Relaxed structures: Pbcn V2C(110) on P-6m2 WC(10-10)

2 cells of V2C(110) on 9 of WC(10-10), with [1-1-1] along [1-210]; the film is strained by +3.5% and −1.9% in the plane and −0.4% along its normal. The learned potential PET-MAD placed the film on the substrate, for up to three pairs of terminations. DFT then relaxed up to 6 Å on each side of the interface, with the rest of the substrate held and the rest of the film rigid, and the same atoms of each slab alone.

The interface (77 C, 64 V and 45 W atoms), relaxed in r2SCAN+rVV10:
186
Lattice="0 8.7147 0 -8.4986 -2.9049 0 0 0 38.4" pbc="T T F"
W -5.668 0 6.7
W -2.835 0 6.7
W -0.002 0 6.7
W -5.668 2.904 6.7
W -2.835 2.904 6.7
W -0.002 2.905 6.7
W -5.668 5.809 6.7
W -2.835 5.809 6.7
W -0.002 5.809 6.7
C -7.086 -1.453 7.426
C -4.253 -1.453 7.426
C -7.086 1.452 7.426
C -4.253 1.452 7.426
C -1.42 1.452 7.426
C -7.086 4.357 7.426
C -4.253 4.357 7.426
C -1.42 4.357 7.426
C -1.42 7.262 7.426
W -5.667 -1.452 9.131
W -5.667 1.452 9.131
W -2.834 1.452 9.131
W -0.002 1.452 9.131
W -5.667 4.357 9.131
W -2.834 4.357 9.131
W -0.002 4.357 9.131
W -2.834 7.262 9.131
W -0.002 7.262 9.131
C -7.087 0 9.987
C -4.254 0 9.987
C -1.421 0 9.987
C -7.087 2.905 9.987
C -4.254 2.905 9.987
C -1.421 2.905 9.987
C -7.087 5.81 9.987
C -4.254 5.81 9.987
C -1.421 5.81 9.987
W -5.666 0 11.661
W -2.833 0 11.661
W 0 0 11.661
W -5.666 2.905 11.661
W -2.833 2.905 11.661
W 0 2.905 11.661
W -5.666 5.81 11.661
W -2.833 5.81 11.661
W 0 5.81 11.661
C -7.082 -1.452 12.499
C -4.249 -1.452 12.499
C -7.082 1.452 12.499
C -4.249 1.452 12.499
C -1.416 1.452 12.499
C -7.082 4.357 12.499
C -4.249 4.357 12.499
C -1.416 4.357 12.499
C -1.416 7.262 12.499
W -5.67 -1.452 14.16
W -5.666 1.462 14.161
W -2.826 1.46 14.172
W -0.001 1.455 14.182
W -5.67 4.358 14.184
W -2.837 4.365 14.184
W -0.006 4.362 14.186
W -2.83 7.258 14.17
W -0.001 7.252 14.189
C -7.097 0.005 14.995
C -4.232 0.002 14.962
C -1.396 -0.013 15.012
C -7.076 2.895 15.02
C -4.254 2.907 15.021
C -1.409 2.919 15.028
C -7.088 5.809 15.023
C -4.268 5.817 15.023
C -1.433 5.809 15.05
W -5.635 0.01 16.587
W -8.481 0.011 16.721
W -2.839 -0.022 16.658
W -5.664 2.879 16.715
W -2.852 2.951 16.683
W -8.481 5.782 16.712
W -5.684 5.834 16.699
W -2.899 5.828 16.729
W -0.004 5.78 16.72
C -1.32 1.442 17.328
C -7.081 -1.407 17.476
C -4.279 -1.379 17.518
C -7.037 1.438 17.527
C -7.092 4.282 17.467
C -4.324 4.38 17.566
C -1.509 7.306 17.579
C -4.163 1.462 17.663
C -1.508 4.305 17.662
V -2.422 1.507 18.816
V -6.241 0.008 18.916
V -1.38 5.816 18.941
V -5.864 4.463 19.021
V -3.038 -0.801 19.314
V -3.244 4.265 19.301
V -7.866 -1.676 19.43
V -7.152 2.427 19.352
V -4.492 1.743 20.154
V -0.716 3.539 20.212
C -4.767 -0.22 20.311
V -5.074 6.528 20.342
C -2.58 2.69 20.368
C -6.861 5.559 20.35
V -0.153 7.588 20.382
C -0.36 5.544 20.49
C -4.059 4.994 21.121
C -8.36 -0.857 21.218
C -6.19 2.095 21.21
C -2.003 7.879 21.185
V -6.541 0.129 21.292
V -1.67 1.137 21.279
V -2.226 5.913 21.334
V -5.856 4.051 21.377
V -7.396 -2.369 22.106
V -3.778 -0.47 22.057
V -7.947 2.386 22.147
V -3.165 3.46 22.082
V -5.157 1.935 22.978
V -0.32 2.95 22.976
V -4.565 5.866 22.961
V -0.931 7.728 22.984
V -6.076 -0.542 23.813
V -2.454 1.319 23.81
C -2.125 3.298 23.848
V -6.698 4.234 23.843
V -1.822 5.257 23.836
C -4.238 0.374 23.85
C -8.491 3.284 23.877
C -6.363 6.214 23.864
C -7.851 -0.181 24.732
C -1.469 -0.171 24.735
C -5.718 2.734 24.735
C -3.602 5.629 24.732
V -8.148 -2.143 24.788
V -3.251 -1.111 24.791
V -7.501 1.794 24.791
V -3.898 3.667 24.788
V -4.77 1.181 25.615
V -1.165 3.066 25.614
V -5.414 5.971 25.614
V -0.521 6.99 25.615
V -6.827 -0.297 26.5
V -1.935 0.724 26.502
V -6.184 3.629 26.502
V -2.577 5.513 26.5
V -4.099 -0.922 27.327
V -8.348 1.983 27.327
V -3.454 3.011 27.332
V -7.704 5.916 27.332
C -5.889 -1.856 27.362
C -3.741 1.049 27.369
C -7.99 3.954 27.369
C -1.639 3.953 27.362
C -7.349 0.536 28.264
C -0.957 0.5 28.259
V -5.506 1.432 28.299
V -0.645 2.483 28.303
C -5.206 3.405 28.259
V -4.894 5.388 28.303
C -3.1 6.346 28.264
V -1.257 7.242 28.299
V -6.413 -1.017 29.111
V -2.756 0.83 29.117
V -7.006 3.735 29.117
V -2.163 4.793 29.111
V -8.485 -2.588 30.076
V -7.844 1.332 30.09
V -4.236 3.222 30.076
V -3.595 7.142 30.09
V -5.01 0.742 30.796
V -1.524 2.701 30.762
V -5.773 5.606 30.762
V -0.761 6.552 30.796
C -5.407 -1.182 30.948
C -1.157 4.627 30.948
C -3.247 1.701 30.952
C -7.497 4.606 30.952
V -7.226 -0.683 31.587
V -2.144 0.224 31.624
V -6.394 3.129 31.624
V -2.976 5.127 31.587
C -6.675 1.189 31.721
C -0.523 1.334 31.707
C -4.773 4.239 31.707
C -2.425 6.999 31.721

The strained slab of Pbcn V2C(110) alone (32 C and 64 V atoms), relaxed in r2SCAN+rVV10:
96
Lattice="0 8.7147 0 -8.4986 -2.9049 0 0 0 25.92" pbc="T T F"
V -5.915 0.124 6.487
V -1.904 1.378 6.513
V -6.154 4.284 6.512
V -1.667 5.934 6.488
V -7.794 -1.43 7.208
V -3.545 4.379 7.208
V -2.927 -0.59 7.252
V -7.176 2.315 7.252
C -2.65 2.729 7.8
C -6.899 5.635 7.801
V -4.48 1.808 7.883
V -0.842 3.646 7.908
V -5.091 6.551 7.908
V -0.23 7.618 7.883
C -4.724 -0.184 8.009
C -0.475 5.625 8.009
V -1.622 1.237 8.827
V -5.872 4.142 8.827
C -8.309 -0.742 8.926
V -6.494 0.194 8.938
C -4.059 5.068 8.926
V -2.244 6.003 8.937
C -6.238 2.179 8.959
C -1.988 7.988 8.959
V -7.365 -2.397 9.723
V -3.115 3.413 9.723
V -3.833 -0.406 9.787
V -8.082 2.499 9.787
V -5.195 2.001 10.649
V -0.342 3.003 10.643
V -4.592 5.907 10.643
V -0.946 7.811 10.648
V -6.099 -0.49 11.501
C -4.268 0.441 11.549
V -2.481 1.388 11.512
C -2.151 3.363 11.52
V -6.731 4.293 11.512
V -1.85 5.319 11.501
C -6.401 6.268 11.52
C -0.019 6.251 11.549
C -7.874 -0.117 12.406
C -1.492 -0.107 12.409
C -5.741 2.798 12.409
C -3.625 5.692 12.406
V -8.171 -2.079 12.462
V -3.275 -1.048 12.465
V -7.524 1.857 12.465
V -3.922 3.731 12.462
V -4.794 1.244 13.289
V -1.188 3.129 13.288
V -5.438 6.034 13.288
V -0.544 7.054 13.289
V -6.85 -0.233 14.174
V -1.958 0.788 14.176
V -6.207 3.693 14.176
V -2.601 5.577 14.174
C -5.912 -1.793 15.036
V -4.122 -0.858 15.001
C -3.764 1.112 15.043
V -8.372 2.047 15.001
V -3.478 3.075 15.006
C -8.014 4.017 15.043
C -1.663 4.017 15.036
V -7.727 5.98 15.006
C -7.373 0.599 15.938
C -0.98 0.564 15.933
C -5.229 3.469 15.933
C -3.123 6.409 15.938
V -5.529 1.496 15.973
V -0.668 2.547 15.977
V -4.917 5.451 15.977
V -1.28 7.306 15.973
V -6.436 -0.953 16.785
V -2.78 0.894 16.791
V -7.029 3.799 16.791
V -2.187 4.857 16.785
V -0.01 0.381 17.75
V -4.259 3.286 17.75
V -7.868 1.396 17.765
V -3.618 7.206 17.765
V -1.548 2.765 18.436
V -5.797 5.67 18.436
V -5.034 0.806 18.47
V -0.784 6.616 18.47
C -5.43 -1.119 18.622
C -3.271 1.764 18.626
C -7.52 4.669 18.626
C -1.181 4.691 18.622
V -7.249 -0.619 19.261
V -2.168 0.288 19.298
V -6.417 3.193 19.298
V -3 5.19 19.261
C -6.698 1.253 19.395
C -0.547 1.397 19.381
C -4.796 4.302 19.381
C -2.449 7.063 19.395

The interface (77 C, 64 V and 45 W atoms), relaxed in r2SCAN+rVV10:
186
Lattice="0 8.7147 0 -8.4986 -2.9049 0 0 0 38.4" pbc="T T F"
W -5.668 0 6.594
W -2.835 0 6.594
W -0.002 0 6.594
W -5.668 2.904 6.594
W -2.835 2.904 6.594
W -0.002 2.905 6.594
W -5.668 5.809 6.594
W -2.835 5.809 6.594
W -0.002 5.809 6.594
C -7.086 -1.453 7.321
C -4.253 -1.453 7.321
C -7.086 1.452 7.321
C -4.253 1.452 7.321
C -1.42 1.452 7.321
C -7.086 4.357 7.321
C -4.253 4.357 7.321
C -1.42 4.357 7.321
C -1.42 7.262 7.321
W -5.667 -1.452 9.025
W -5.667 1.452 9.025
W -2.834 1.452 9.025
W -0.002 1.452 9.025
W -5.667 4.357 9.025
W -2.834 4.357 9.025
W -0.002 4.357 9.025
W -2.834 7.262 9.025
W -0.002 7.262 9.025
C -7.087 0 9.881
C -4.254 0 9.881
C -1.421 0 9.881
C -7.087 2.905 9.881
C -4.254 2.905 9.881
C -1.421 2.905 9.881
C -7.087 5.81 9.881
C -4.254 5.81 9.881
C -1.421 5.81 9.881
W -5.666 0 11.555
W -2.833 0 11.555
W 0 0 11.555
W -5.666 2.905 11.555
W -2.833 2.905 11.555
W 0 2.905 11.555
W -5.666 5.81 11.555
W -2.833 5.81 11.555
W 0 5.81 11.555
C -7.082 -1.452 12.394
C -4.249 -1.452 12.394
C -7.082 1.452 12.394
C -4.249 1.452 12.394
C -1.416 1.452 12.394
C -7.082 4.357 12.394
C -4.249 4.357 12.394
C -1.416 4.357 12.394
C -1.416 7.262 12.394
W -5.67 1.456 14.044
W -5.67 -1.459 14.073
W -2.83 1.45 14.066
W -0.003 1.441 14.078
W -5.665 4.368 14.06
W -2.828 4.366 14.075
W -0.004 4.358 14.08
W -2.836 7.262 14.078
W -0.006 7.264 14.085
C -7.097 -0.004 14.89
C -4.261 0.006 14.882
C -1.428 -0.006 14.936
C -7.104 2.903 14.899
C -4.224 2.912 14.866
C -1.401 2.898 14.917
C -7.079 5.793 14.925
C -4.258 5.81 14.935
C -1.411 5.818 14.943
W -5.677 0.034 16.528
W -5.634 2.911 16.477
W -8.482 -0.03 16.604
W -2.898 0.015 16.579
W -8.488 2.912 16.617
W -2.814 2.893 16.579
W -5.666 5.787 16.624
W -2.856 5.838 16.623
W -0.015 8.674 16.627
C -7.117 -1.508 17.28
C -4.374 -1.392 17.433
C -7.094 1.422 17.396
C -4.3 1.56 17.433
C -7.001 4.291 17.435
C -1.322 4.359 17.364
C -1.524 1.393 17.476
C -4.151 4.327 17.47
C -1.495 7.271 17.454
V -6.137 -1.013 18.851
V -1.519 -0.106 18.907
V -6.061 2.61 18.855
V -2.496 4.404 18.894
V -3.216 1.9 19.182
V -8.26 1.102 19.281
V -3.752 6.805 19.314
V -7.346 4.927 19.369
C -3.365 0.021 19.741
C -5.599 5.957 19.672
C -7.797 2.983 19.758
C -1.467 2.964 19.808
C -7.074 -0.24 20.452
C -4.88 2.418 20.473
V -4.65 4.475 20.55
C -2.829 5.427 20.542
C -0.531 8.337 20.537
V -0.312 1.657 20.637
V -0.964 6.35 20.624
V -5.081 0.445 20.7
V -6.164 -1.889 21.403
V -6.685 2.765 21.42
V -2.368 -0.128 21.471
V -1.962 3.868 21.465
V -7.52 0.501 22.303
V -3.914 2.375 22.29
V -8.102 5.293 22.304
V -3.287 6.307 22.291
V -4.766 -0.102 23.138
V -1.159 1.783 23.134
V -5.407 4.677 23.107
V -0.531 5.728 23.11
C -2.939 0.838 23.172
C -7.188 3.722 23.161
C -0.825 3.763 23.175
C -5.091 6.655 23.162
C -6.554 0.281 24.048
C -2.305 6.091 24.048
V -6.851 -1.68 24.104
V -1.955 -0.649 24.107
C -0.172 0.292 24.051
V -6.204 2.256 24.107
C -4.421 3.197 24.051
V -2.602 4.13 24.104
V -8.367 0.623 24.93
V -3.473 1.643 24.931
V -7.723 4.548 24.931
V -4.117 6.433 24.93
V -5.53 0.166 25.816
V -0.638 1.187 25.818
V -4.887 4.091 25.818
V -1.28 5.976 25.816
V -2.796 -0.447 26.642
V -7.046 2.458 26.642
V -2.152 3.492 26.641
V -6.401 6.396 26.641
C -4.58 -1.387 26.697
C -2.448 1.531 26.7
C -6.697 4.436 26.7
C -0.331 4.423 26.697
C -8.174 -1.927 27.564
V -7.83 0.049 27.622
C -6.039 0.988 27.569
V -4.216 1.919 27.613
C -3.924 3.883 27.564
V -8.466 4.824 27.613
V -3.581 5.858 27.622
C -1.789 6.798 27.569
V -5.085 -0.56 28.447
V -1.48 1.331 28.448
V -5.729 4.236 28.448
V -0.836 5.25 28.447
V -7.223 -2.088 29.334
V -6.505 1.785 29.344
V -2.973 3.721 29.334
V -2.255 7.595 29.344
C -4.099 -0.747 30.181
C -8.348 2.158 30.181
C -1.988 2.158 30.185
C -6.237 5.063 30.185
V -3.768 1.204 30.304
V -0.218 3.117 30.266
V -8.017 4.109 30.304
V -4.468 6.022 30.266
V -5.95 -0.31 30.939
V -1.701 5.5 30.939
V -0.919 0.636 30.992
V -5.169 3.541 30.992
C -7.714 -1.222 31.26
C -5.506 1.605 31.266
C -3.465 4.588 31.26
C -1.257 7.415 31.266
V -3.053 -0.929 31.79
V -7.302 1.976 31.79
V -2.486 3.052 31.805
V -6.736 5.957 31.805

The strained slab of Pbcn V2C(110) alone (32 C and 64 V atoms), relaxed in r2SCAN+rVV10:
96
Lattice="0 8.7147 0 -8.4986 -2.9049 0 0 0 25.92" pbc="T T F"
V -6.418 -1.097 6.529
V -1.66 -0.035 6.542
V -5.909 2.869 6.542
V -2.168 4.713 6.529
C -3.475 0.313 7.02
C -1.225 3.121 7
C -7.725 3.217 7.02
C -5.475 6.027 7
V -8.042 1.261 7.383
V -3.014 2.22 7.413
V -7.263 5.124 7.413
V -3.793 7.071 7.384
V -5.186 0.652 8.062
V -0.287 1.681 8.065
V -4.537 4.587 8.065
V -0.936 6.462 8.062
C -6.998 -0.287 8.162
C -4.864 2.616 8.155
C -2.748 5.522 8.162
C -0.615 8.425 8.155
V -6.018 -1.877 8.983
V -2.464 0.072 8.966
V -6.713 2.977 8.966
V -1.769 3.933 8.983
V -7.545 0.474 9.892
V -3.904 2.377 9.882
V -8.154 5.282 9.882
V -3.296 6.283 9.892
V -4.79 -0.107 10.693
V -1.175 1.764 10.701
V -5.425 4.669 10.701
V -0.54 5.702 10.693
C -2.964 0.817 10.761
C -7.214 3.722 10.761
C -0.841 3.74 10.768
C -5.09 6.645 10.768
C -6.563 0.272 11.634
C -0.18 0.282 11.637
C -4.43 3.187 11.637
C -2.313 6.082 11.634
V -6.859 -1.689 11.69
V -1.963 -0.658 11.693
V -6.212 2.247 11.693
V -2.61 4.12 11.69
V -8.375 0.614 12.516
V -3.482 1.634 12.517
V -7.731 4.539 12.517
V -4.126 6.424 12.516
V -5.538 0.157 13.402
V -0.646 1.177 13.404
V -4.896 4.082 13.404
V -1.289 5.966 13.402
V -2.805 -0.456 14.228
V -7.054 2.449 14.228
V -2.16 3.482 14.226
V -6.41 6.387 14.226
C -4.589 -1.396 14.283
C -2.456 1.522 14.286
C -6.706 4.426 14.286
C -0.34 4.414 14.283
C -8.182 -1.936 15.149
C -3.933 3.874 15.149
V -7.839 0.039 15.207
C -6.047 0.979 15.155
V -4.225 1.91 15.198
V -8.474 4.815 15.198
V -3.589 5.849 15.207
C -1.798 6.789 15.155
V -5.094 -0.569 16.032
V -1.488 1.322 16.034
V -5.738 4.227 16.034
V -0.844 5.24 16.032
V -7.231 -2.098 16.919
V -6.513 1.775 16.929
V -2.982 3.712 16.919
V -2.264 7.585 16.929
C -4.107 -0.756 17.766
C -8.357 2.149 17.766
C -1.997 2.149 17.771
C -6.246 5.054 17.771
V -3.777 1.195 17.889
V -0.227 3.108 17.852
V -8.026 4.1 17.889
V -4.476 6.013 17.852
V -5.959 -0.32 18.524
V -1.71 5.49 18.524
V -0.928 0.626 18.578
V -5.177 3.531 18.578
C -7.722 -1.231 18.846
C -3.473 4.579 18.846
C -5.515 1.596 18.852
C -1.265 7.406 18.852
V -3.062 -0.938 19.375
V -7.311 1.967 19.375
V -2.495 3.043 19.391
V -6.744 5.948 19.391
